Relaxed point defects in Ba6In3Mg20 (R-3m)

Each is one defect in a periodic cell, named by the atoms that it adds and removes. Nearby atoms may have rearranged, and its site needn't be the most stable one. Unless it was free, the lattice is the bulk crystal's, which may come from another functional.

One interstitial H atom (Ba6HIn3Mg20), relaxed in r2SCAN with the lattice free:
30
Lattice="-5.3134 3.0677 8.6604 -5.3134 -3.0677 -8.6604 0 -6.1354 8.6604" pbc="T T T"
Mg -5.305 -3.066 -4.033
Mg -5.305 -4.848 -1.516
Mg -6.847 -2.176 -1.516
Mg -3.762 -2.176 -1.516
In -7.961 -4.6 -0.012
Mg -5.305 -3.066 1.122
Ba -5.305 -6.67 1.74
Ba -8.426 -1.265 1.74
Ba -2.184 -1.265 1.74
Mg -7.923 -4.578 3.244
Mg -2.686 -4.578 3.244
Mg -5.305 -0.043 3.244
Mg -7.961 -7.668 4.318
Mg -10.618 -3.066 4.318
Mg -5.305 -3.066 4.318
Mg -5.305 -6.09 5.393
Mg -7.923 -1.555 5.393
Mg -2.686 -1.555 5.393
Ba -8.426 -4.868 6.897
Ba -2.184 -4.868 6.897
Ba -5.305 0.537 6.897
Mg -5.305 -3.066 7.515
H -10.618 -6.134 8.649
In -5.305 -6.134 8.649
In -7.961 -1.533 8.649
Mg -6.847 -3.957 10.153
Mg -3.762 -3.957 10.153
Mg -5.305 -1.285 10.153
Mg -5.305 -3.066 12.67
Mg -7.961 -4.6 12.979
